Relaxed surfaces of FePd9Ga2 (P4/mmm)

Miller indices refer to the conventional cell with roughly a = 3.9 Å, c = 11.7 Å. A slab's termination, or an adsorbate's site, needn't be the most stable one. Unless it was free, the lattice is the bulk crystal's, which may come from another functional.

A (001) slab (2 Fe, 4 Ga and 18 Pd atoms, net moment 0.3 μB), relaxed in RPBE with the first 16 atoms held:
24
Lattice="3.9644 0 0 0 3.9644 0 0 0 35.7787" pbc="T T F"
Ga 0 0 11.058
Pd 1.982 1.982 11.083
Pd 1.982 0 13.059
Pd 0 1.982 13.059
Fe 0 0 14.98
Pd 1.982 1.982 14.98
Pd 1.982 0 16.901
Pd 0 1.982 16.901
Ga 0 0 18.902
Pd 1.982 1.982 18.877
Pd 1.982 0 20.849
Pd 0 1.982 20.849
Ga 0 0 22.795
Pd 1.982 1.982 22.82
Pd 1.982 0 24.796
Pd 0 1.982 24.796
Pd 1.982 1.982 7.079
Ga 0 0 7.311
Pd 1.982 0 9.103
Pd 0 1.982 9.103
Fe 0 0 26.746
Pd 1.982 1.982 26.718
Pd 1.982 0 28.594
Pd 0 1.982 28.594

A (001) slab with H added as an adsorbate (4 Fe, 8 Ga, 1 H and 36 Pd atoms, net moment 0.8 μB), relaxed in RPBE with the first 40 atoms held:
49
Lattice="3.9644 3.9644 0 -3.9644 3.9644 0 0 0 35.7787" pbc="T T F"
Pd -1.982 1.982 5.829
Pd 1.982 1.982 5.829
Ga 0 0 6.061
Ga 0 3.964 6.061
Pd 0 1.982 7.853
Pd -1.982 3.964 7.853
Pd 1.982 3.964 7.853
Pd 0 5.947 7.853
Ga 0 0 9.808
Pd -1.982 1.982 9.833
Pd 1.982 1.982 9.833
Ga 0 3.964 9.808
Pd 0 1.982 11.809
Pd -1.982 3.964 11.809
Pd 1.982 3.964 11.809
Pd 0 5.947 11.809
Fe 0 0 13.73
Pd -1.982 1.982 13.73
Pd 1.982 1.982 13.73
Fe 0 3.964 13.73
Pd 0 1.982 15.651
Pd -1.982 3.964 15.651
Pd 1.982 3.964 15.651
Pd 0 5.947 15.651
Pd -1.982 1.982 17.627
Pd 1.982 1.982 17.627
Ga 0 0 17.652
Ga 0 3.964 17.652
Pd 0 1.982 19.599
Pd -1.982 3.964 19.599
Pd 1.982 3.964 19.599
Pd 0 5.947 19.599
Ga 0 0 21.545
Ga 0 3.964 21.545
Pd -1.982 1.982 21.57
Pd 1.982 1.982 21.57
Pd 0 1.982 23.546
Pd -1.982 3.964 23.546
Pd 1.982 3.964 23.546
Pd 0 5.947 23.546
Fe 0 3.931 25.338
Fe 0 7.926 25.324
Pd -1.947 5.972 25.569
Pd 1.947 5.972 25.569
Pd 0 1.471 27.386
Pd -1.463 4.002 27.466
Pd 1.463 4.002 27.466
Pd 0 6.558 27.518
H 0 4.776 28.12

A (001) slab with H added as an adsorbate (4 Fe, 8 Ga, 1 H and 36 Pd atoms, net moment 0.8 μB), relaxed in RPBE with the first 40 atoms held:
49
Lattice="3.9644 3.9644 0 -3.9644 3.9644 0 0 0 35.7787" pbc="T T F"
Pd -1.982 1.982 5.829
Pd 1.982 1.982 5.829
Ga 0 0 6.061
Ga 0 3.964 6.061
Pd 0 1.982 7.853
Pd -1.982 3.964 7.853
Pd 1.982 3.964 7.853
Pd 0 5.947 7.853
Ga 0 0 9.808
Pd -1.982 1.982 9.833
Pd 1.982 1.982 9.833
Ga 0 3.964 9.808
Pd 0 1.982 11.809
Pd -1.982 3.964 11.809
Pd 1.982 3.964 11.809
Pd 0 5.947 11.809
Fe 0 0 13.73
Pd -1.982 1.982 13.73
Pd 1.982 1.982 13.73
Fe 0 3.964 13.73
Pd 0 1.982 15.651
Pd -1.982 3.964 15.651
Pd 1.982 3.964 15.651
Pd 0 5.947 15.651
Pd -1.982 1.982 17.627
Pd 1.982 1.982 17.627
Ga 0 0 17.652
Ga 0 3.964 17.652
Pd 0 1.982 19.599
Pd -1.982 3.964 19.599
Pd 1.982 3.964 19.599
Pd 0 5.947 19.599
Ga 0 0 21.545
Ga 0 3.964 21.545
Pd -1.982 1.982 21.57
Pd 1.982 1.982 21.57
Pd 0 1.982 23.546
Pd -1.982 3.964 23.546
Pd 1.982 3.964 23.546
Pd 0 5.947 23.546
Fe 0 0 25.488
Pd -1.982 1.982 25.456
Pd 1.982 1.982 25.489
Fe 0 3.964 25.488
Pd -0.011 1.982 27.366
Pd -1.982 3.953 27.366
Pd 1.982 3.976 27.366
Pd 0.011 5.947 27.366
H -1.982 1.982 27.739

A (001) slab (4 Fe, 8 Ga and 36 Pd atoms, net moment 1.4 μB), relaxed in RPBE with the first 40 atoms held:
48
Lattice="3.9644 3.9644 0 -3.9644 3.9644 0 0 0 35.7787" pbc="T T F"
Pd -1.982 1.982 5.829
Pd 1.982 1.982 5.829
Ga 0 0 6.061
Ga 0 3.964 6.061
Pd 0 1.982 7.853
Pd -1.982 3.964 7.853
Pd 1.982 3.964 7.853
Pd 0 5.947 7.853
Ga 0 0 9.808
Pd -1.982 1.982 9.833
Pd 1.982 1.982 9.833
Ga 0 3.964 9.808
Pd 0 1.982 11.809
Pd -1.982 3.964 11.809
Pd 1.982 3.964 11.809
Pd 0 5.947 11.809
Fe 0 0 13.73
Pd -1.982 1.982 13.73
Pd 1.982 1.982 13.73
Fe 0 3.964 13.73
Pd 0 1.982 15.651
Pd -1.982 3.964 15.651
Pd 1.982 3.964 15.651
Pd 0 5.947 15.651
Pd -1.982 1.982 17.627
Pd 1.982 1.982 17.627
Ga 0 0 17.652
Ga 0 3.964 17.652
Pd 0 1.982 19.599
Pd -1.982 3.964 19.599
Pd 1.982 3.964 19.599
Pd 0 5.947 19.599
Ga 0 0 21.545
Ga 0 3.964 21.545
Pd -1.982 1.982 21.57
Pd 1.982 1.982 21.57
Pd 0 1.982 23.546
Pd -1.982 3.964 23.546
Pd 1.982 3.964 23.546
Pd 0 5.947 23.546
Fe 0 3.966 25.344
Fe 0 7.926 25.343
Pd -1.978 1.978 25.558
Pd 1.978 1.978 25.558
Pd 0 1.438 27.435
Pd -1.448 3.956 27.43
Pd 1.448 3.956 27.43
Pd 0 6.47 27.423
